Relaxed structures from a DFT study of CH3CH(CH3)OH adsorbed on Rh(111) precovered with 9.9 CO per nm²

They can include metastable forms and reference structures, such as a clean host or a free molecule. Learned potentials proposed many of the starting structures, and made any amorphous part.

A slab (C13H8O11Rh64), relaxed in rev-vdW-DF2 with the first 32 atoms held:
96
Lattice="10.7803 0 0 -5.3901 9.336 0 0 0 25" pbc="T T F"
Rh 0 1.556 6
Rh 2.695 1.556 6
Rh 5.39 1.556 6
Rh 8.085 1.556 6
Rh -1.347 3.89 6
Rh 1.347 3.89 6
Rh 4.043 3.89 6
Rh 6.738 3.89 6
Rh -2.695 6.224 6
Rh 0 6.224 6
Rh 2.695 6.224 6
Rh 5.39 6.224 6
Rh -4.043 8.558 6
Rh -1.348 8.558 6
Rh 1.348 8.558 6
Rh 4.043 8.558 6
Rh 1.347 0.778 8.2
Rh 4.043 0.778 8.2
Rh 6.738 0.778 8.2
Rh 9.433 0.778 8.2
Rh 0 3.112 8.2
Rh 2.695 3.112 8.2
Rh 5.39 3.112 8.2
Rh 8.085 3.112 8.2
Rh -1.347 5.446 8.2
Rh 1.347 5.446 8.2
Rh 4.043 5.446 8.2
Rh 6.738 5.446 8.2
Rh -2.695 7.78 8.2
Rh 0 7.78 8.2
Rh 2.695 7.78 8.2
Rh 5.39 7.78 8.2
Rh 8.092 0 10.376
Rh 10.771 0.001 10.377
Rh 1.339 2.348 10.389
Rh 4.034 2.34 10.356
Rh 6.739 2.341 10.375
Rh 9.421 2.337 10.356
Rh 0.009 4.659 10.385
Rh 2.682 4.666 10.387
Rh 5.396 4.664 10.372
Rh 8.076 4.667 10.376
Rh -1.357 7.01 10.37
Rh 1.337 7.009 10.356
Rh 4.039 7.012 10.369
Rh 6.724 7.009 10.354
Rh -2.693 9.332 10.372
Rh -0.011 9.334 10.367
Rh 5.406 1.543 12.599
Rh 0.003 1.56 12.629
Rh 2.678 1.552 12.639
Rh 8.084 1.554 12.647
Rh -1.343 3.899 12.618
Rh 1.384 3.909 12.641
Rh 4.03 3.893 12.595
Rh -2.7 6.221 12.631
Rh -0.014 6.211 12.621
Rh 2.691 6.218 12.584
Rh 5.367 6.218 12.582
Rh -4.047 8.569 12.638
Rh 1.346 8.571 12.616
Rh 6.701 3.906 12.665
Rh 4.041 8.523 12.671
Rh -1.353 8.557 12.658
C -1.353 2.344 14.034
C 4.058 2.265 14.002
C 1.287 7.003 14.008
C 6.721 7.005 14.022
C 1.317 0.844 14.09
C 6.772 0.785 14.081
C -1.384 5.451 14.071
C 6.643 3.936 14.513
C 4.024 8.454 14.519
C -1.381 8.55 14.511
O 1.194 4.047 14.892
H 0.336 3.621 15.1
H 3.626 4.882 15.092
O 4.145 2.26 15.182
O -1.301 2.392 15.224
O 1.314 7.031 15.189
O 6.634 6.955 15.201
O 1.314 0.827 15.271
O 6.744 0.777 15.259
O -1.394 5.448 15.251
O 6.627 3.944 15.661
O 4.014 8.429 15.666
O -1.399 8.542 15.658
C 3.183 4.859 16.104
H 2.303 2.89 16.224
C 1.982 3.937 16.157
H 2.924 5.886 16.386
H 3.959 4.484 16.786
H 0.656 5.287 17.22
H 0.188 3.56 17.334
C 1.036 4.26 17.302
H 1.588 4.16 18.248

A slab (C13H8O11Rh64), relaxed in rev-vdW-DF2 with the first 32 atoms held:
96
Lattice="10.7803 0 0 -5.3901 9.336 0 0 0 25" pbc="T T F"
Rh 0 1.556 6
Rh 2.695 1.556 6
Rh 5.39 1.556 6
Rh 8.085 1.556 6
Rh -1.347 3.89 6
Rh 1.347 3.89 6
Rh 4.043 3.89 6
Rh 6.738 3.89 6
Rh -2.695 6.224 6
Rh 0 6.224 6
Rh 2.695 6.224 6
Rh 5.39 6.224 6
Rh -4.043 8.558 6
Rh -1.348 8.558 6
Rh 1.348 8.558 6
Rh 4.043 8.558 6
Rh 1.347 0.778 8.2
Rh 4.043 0.778 8.2
Rh 6.738 0.778 8.2
Rh 9.433 0.778 8.2
Rh 0 3.112 8.2
Rh 2.695 3.112 8.2
Rh 5.39 3.112 8.2
Rh 8.085 3.112 8.2
Rh -1.347 5.446 8.2
Rh 1.347 5.446 8.2
Rh 4.043 5.446 8.2
Rh 6.738 5.446 8.2
Rh -2.695 7.78 8.2
Rh 0 7.78 8.2
Rh 2.695 7.78 8.2
Rh 5.39 7.78 8.2
Rh 5.383 0.008 10.373
Rh 8.084 0.003 10.372
Rh 1.344 2.343 10.384
Rh 4.035 2.339 10.358
Rh 6.732 2.342 10.377
Rh 9.421 2.334 10.351
Rh 0.004 4.662 10.388
Rh 2.688 4.665 10.391
Rh 5.397 4.666 10.375
Rh 8.073 4.668 10.373
Rh -1.356 7.008 10.371
Rh 1.341 7.007 10.355
Rh 4.04 7.006 10.369
Rh 6.729 7.011 10.35
Rh -2.692 9.333 10.383
Rh 5.378 9.333 10.379
Rh 0.001 1.561 12.614
Rh 2.684 1.57 12.623
Rh 5.388 1.554 12.643
Rh 8.076 1.553 12.631
Rh -1.344 3.889 12.624
Rh -2.693 6.232 12.614
Rh -0.009 6.218 12.587
Rh 2.665 6.237 12.551
Rh 5.383 6.237 12.621
Rh -4.044 8.575 12.64
Rh 1.343 8.564 12.583
Rh 4.019 3.909 12.662
Rh 6.738 3.889 12.66
Rh 1.344 3.953 12.653
Rh -1.322 8.544 12.676
Rh 4.004 8.54 12.681
C 9.446 2.305 14.047
C -1.383 5.401 14.041
C 6.72 0.75 14.055
C 1.331 0.772 14.056
C 4.001 2.344 14.064
C 4.305 5.33 14.087
C -4.02 7.023 14.055
C 6.789 3.828 14.511
C -1.271 8.501 14.523
C 3.956 8.478 14.526
O 1.141 3.846 14.885
H 1.763 6.351 15.045
H 1.06 2.894 15.1
O 6.728 0.668 15.233
O 1.322 0.844 15.242
O 4.005 2.315 15.247
O 9.443 2.289 15.23
O -1.388 5.44 15.22
O -4.008 7.015 15.235
O 4.275 5.427 15.259
O 6.822 3.787 15.657
O -1.253 8.48 15.671
O 3.951 8.452 15.675
C 1.646 4.477 16.139
C 1.497 5.98 16.054
H 2.704 4.197 16.215
H 0.475 6.305 16.278
H 2.189 6.455 16.762
H -0.204 4.08 17.204
H 1.017 2.775 17.342
C 0.869 3.864 17.292
H 1.242 4.295 18.233

A slab (C13H8O11Rh64), relaxed in rev-vdW-DF2 with the first 32 atoms held:
96
Lattice="10.7803 0 0 -5.3901 9.336 0 0 0 25" pbc="T T F"
Rh 0 1.556 6
Rh 2.695 1.556 6
Rh 5.39 1.556 6
Rh 8.085 1.556 6
Rh -1.347 3.89 6
Rh 1.347 3.89 6
Rh 4.043 3.89 6
Rh 6.738 3.89 6
Rh -2.695 6.224 6
Rh 0 6.224 6
Rh 2.695 6.224 6
Rh 5.39 6.224 6
Rh -4.043 8.558 6
Rh -1.348 8.558 6
Rh 1.348 8.558 6
Rh 4.043 8.558 6
Rh 1.347 0.778 8.2
Rh 4.043 0.778 8.2
Rh 6.738 0.778 8.2
Rh 9.433 0.778 8.2
Rh 0 3.112 8.2
Rh 2.695 3.112 8.2
Rh 5.39 3.112 8.2
Rh 8.085 3.112 8.2
Rh -1.347 5.446 8.2
Rh 1.347 5.446 8.2
Rh 4.043 5.446 8.2
Rh 6.738 5.446 8.2
Rh -2.695 7.78 8.2
Rh 0 7.78 8.2
Rh 2.695 7.78 8.2
Rh 5.39 7.78 8.2
Rh -1.351 2.34 10.379
Rh 1.34 2.346 10.366
Rh 4.038 2.341 10.38
Rh 6.728 2.348 10.363
Rh -2.692 4.664 10.376
Rh -0.007 4.667 10.374
Rh 2.699 4.663 10.372
Rh 5.384 4.666 10.38
Rh -1.357 7 10.371
Rh 1.344 7.002 10.361
Rh 4.034 6.999 10.371
Rh 6.734 7.006 10.38
Rh -5.378 9.328 10.37
Rh -2.705 9.333 10.373
Rh 0.007 9.33 10.355
Rh 2.69 9.335 10.357
Rh 1.339 8.56 12.49
Rh -0.002 1.527 12.646
Rh 5.393 1.529 12.635
Rh -1.347 3.893 12.649
Rh 1.345 3.877 12.579
Rh 6.735 3.878 12.6
Rh -4.048 8.561 12.555
Rh 4.041 8.565 12.647
Rh 2.695 1.533 12.671
Rh 8.079 1.532 12.662
Rh 4.036 3.892 12.653
Rh -2.711 6.231 12.665
Rh 0.012 6.229 12.673
Rh 2.673 6.233 12.668
Rh 5.396 6.229 12.681
Rh -1.345 8.565 12.652
C 1.336 2.303 14.044
C 4.026 0.735 14.111
C 9.345 0.767 14.095
C 6.728 2.257 14.064
C 6.736 5.679 14.133
C -1.357 7.074 14.088
C 4.04 7.072 14.088
C 1.341 5.837 14.166
C -1.349 3.932 14.504
C 4.02 3.928 14.507
O 6.713 2.343 15.24
O 1.312 2.46 15.213
O 4.093 0.756 15.284
O 9.385 0.769 15.278
O 6.756 5.506 15.293
O 1.342 5.711 15.33
O -1.334 7.049 15.265
O 4.003 7.066 15.265
O -4.182 8.706 15.505
H -5.059 9.131 15.569
O 4.015 3.948 15.654
O -1.349 3.95 15.65
H -2.787 7.986 16.8
C -3.75 8.505 16.893
H 2.556 1.142 17.077
H 5.886 6.663 17.157
C 1.832 0.506 17.597
C 6.035 7.631 17.646
H 0.875 1.048 17.665
H 5.059 8.137 17.724
H 2.195 0.332 18.621
H 6.403 7.452 18.667

A slab (C13H8O11Rh64), relaxed in rev-vdW-DF2 with the first 32 atoms held:
96
Lattice="10.7803 0 0 -5.3901 9.336 0 0 0 25" pbc="T T F"
Rh 0 1.556 6
Rh 2.695 1.556 6
Rh 5.39 1.556 6
Rh 8.085 1.556 6
Rh -1.347 3.89 6
Rh 1.347 3.89 6
Rh 4.043 3.89 6
Rh 6.738 3.89 6
Rh -2.695 6.224 6
Rh 0 6.224 6
Rh 2.695 6.224 6
Rh 5.39 6.224 6
Rh -4.043 8.558 6
Rh -1.348 8.558 6
Rh 1.348 8.558 6
Rh 4.043 8.558 6
Rh 1.347 0.778 8.2
Rh 4.043 0.778 8.2
Rh 6.738 0.778 8.2
Rh 9.433 0.778 8.2
Rh 0 3.112 8.2
Rh 2.695 3.112 8.2
Rh 5.39 3.112 8.2
Rh 8.085 3.112 8.2
Rh -1.347 5.446 8.2
Rh 1.347 5.446 8.2
Rh 4.043 5.446 8.2
Rh 6.738 5.446 8.2
Rh -2.695 7.78 8.2
Rh 0 7.78 8.2
Rh 2.695 7.78 8.2
Rh 5.39 7.78 8.2
Rh 2.687 0 10.372
Rh 5.392 -0.001 10.379
Rh 8.075 0.005 10.376
Rh 4.045 2.338 10.362
Rh 6.734 2.336 10.362
Rh 9.423 2.342 10.376
Rh 1.336 2.353 10.379
Rh -2.693 4.666 10.381
Rh -0.012 4.666 10.373
Rh 2.699 4.665 10.364
Rh 5.389 4.665 10.363
Rh -4.047 7.008 10.372
Rh -1.36 7.008 10.351
Rh 1.344 7.015 10.369
Rh 4.024 7.005 10.372
Rh -5.383 9.333 10.367
Rh 4.013 3.906 12.5
Rh 0.004 6.222 12.535
Rh -0.017 1.543 12.613
Rh 2.716 1.56 12.65
Rh 8.082 1.559 12.637
Rh -2.699 6.215 12.639
Rh 2.696 6.206 12.629
Rh -4.039 8.555 12.646
Rh -1.342 8.566 12.639
Rh 4.045 8.577 12.619
Rh 5.376 1.57 12.652
Rh -1.324 3.898 12.672
Rh 1.367 3.903 12.669
Rh 6.719 3.897 12.652
Rh 5.394 6.206 12.662
Rh 1.353 8.533 12.665
C 1.351 2.195 14.03
C -1.305 6.978 13.994
C 4.126 7.048 14.03
C 4.046 0.832 14.103
C 9.395 0.789 14.085
C 6.667 2.378 14.083
C 6.674 5.401 14.107
C -1.281 3.903 14.516
C -4 8.511 14.502
C 1.351 8.532 14.511
O 1.695 5.242 15.021
H 3.629 3.616 15.148
O 1.298 2.17 15.21
H 0.861 5.721 15.203
O -1.168 6.899 15.175
O 4.061 7.085 15.21
O 4.046 0.796 15.281
O 9.406 0.788 15.262
O 6.696 2.361 15.262
O 6.719 5.419 15.285
O -3.971 8.478 15.647
O -1.253 3.9 15.665
O 1.35 8.548 15.66
C 3.553 4.138 16.121
H 4.314 4.926 16.156
C 2.154 4.69 16.318
H 1.461 3.87 16.556
H 3.78 3.393 16.895
H 2.722 6.598 17.202
C 2.052 5.753 17.4
H 1.02 6.125 17.492
H 2.328 5.303 18.365

A slab (C13H8O11Rh64), relaxed in rev-vdW-DF2 with the first 32 atoms held:
96
Lattice="10.7803 0 0 -5.3901 9.336 0 0 0 25" pbc="T T F"
Rh 0 1.556 6
Rh 2.695 1.556 6
Rh 5.39 1.556 6
Rh 8.085 1.556 6
Rh -1.347 3.89 6
Rh 1.347 3.89 6
Rh 4.043 3.89 6
Rh 6.738 3.89 6
Rh -2.695 6.224 6
Rh 0 6.224 6
Rh 2.695 6.224 6
Rh 5.39 6.224 6
Rh -4.043 8.558 6
Rh -1.348 8.558 6
Rh 1.348 8.558 6
Rh 4.043 8.558 6
Rh 1.347 0.778 8.2
Rh 4.043 0.778 8.2
Rh 6.738 0.778 8.2
Rh 9.433 0.778 8.2
Rh 0 3.112 8.2
Rh 2.695 3.112 8.2
Rh 5.39 3.112 8.2
Rh 8.085 3.112 8.2
Rh -1.347 5.446 8.2
Rh 1.347 5.446 8.2
Rh 4.043 5.446 8.2
Rh 6.738 5.446 8.2
Rh -2.695 7.78 8.2
Rh 0 7.78 8.2
Rh 2.695 7.78 8.2
Rh 5.39 7.78 8.2
Rh 5.393 0 10.354
Rh -1.354 2.343 10.362
Rh 1.348 2.349 10.372
Rh 4.03 2.335 10.36
Rh 6.729 2.354 10.391
Rh -0.001 4.672 10.38
Rh 2.683 4.667 10.375
Rh 5.397 4.661 10.382
Rh 8.071 4.672 10.395
Rh -4.047 7.012 10.366
Rh -1.35 7.009 10.36
Rh 1.333 7.007 10.363
Rh 4.033 7.013 10.371
Rh -2.697 9.334 10.354
Rh 2.698 9.335 10.374
Rh 5.381 9.333 10.364
Rh -1.346 8.568 12.533
Rh 0 1.555 12.557
Rh 8.061 1.56 12.643
Rh -1.362 3.885 12.596
Rh 4.046 3.892 12.621
Rh 6.773 3.914 12.646
Rh 2.702 6.225 12.624
Rh 5.38 6.218 12.601
Rh 1.353 8.582 12.639
Rh 2.69 1.544 12.654
Rh 5.386 1.557 12.655
Rh 1.31 3.9 12.662
Rh -2.699 6.228 12.688
Rh -0.004 6.24 12.69
Rh -4.05 8.582 12.656
Rh 4.045 8.575 12.666
C 9.453 2.295 13.977
C 3.982 5.428 14.045
C -1.352 7.103 14.017
C 6.609 0.746 14.108
C 4.058 2.316 14.07
C 1.465 7.03 14.071
C 6.609 6.997 14.052
C 1.659 0.596 14.15
C 1.251 3.932 14.514
C 4.053 8.607 14.52
O 6.563 3.99 14.897
H 5.857 4.63 15.118
O -1.178 2.244 15.152
O 4.024 2.337 15.249
O 4.039 5.421 15.231
O 1.471 7.019 15.249
O 6.575 6.981 15.233
O -1.346 7.333 15.177
O 1.559 0.658 15.316
O 6.638 0.728 15.285
H -1.73 4.723 15.518
O 1.24 3.949 15.662
O 4.057 8.618 15.666
H 7.617 2.671 16.065
C 7.261 3.697 16.184
C -2.365 4.648 16.411
H -2.713 5.654 16.677
H 5.417 3.032 17.129
H -1.735 4.263 17.227
C 6.226 3.753 17.293
H 5.8 4.765 17.386
H 6.722 3.512 18.244
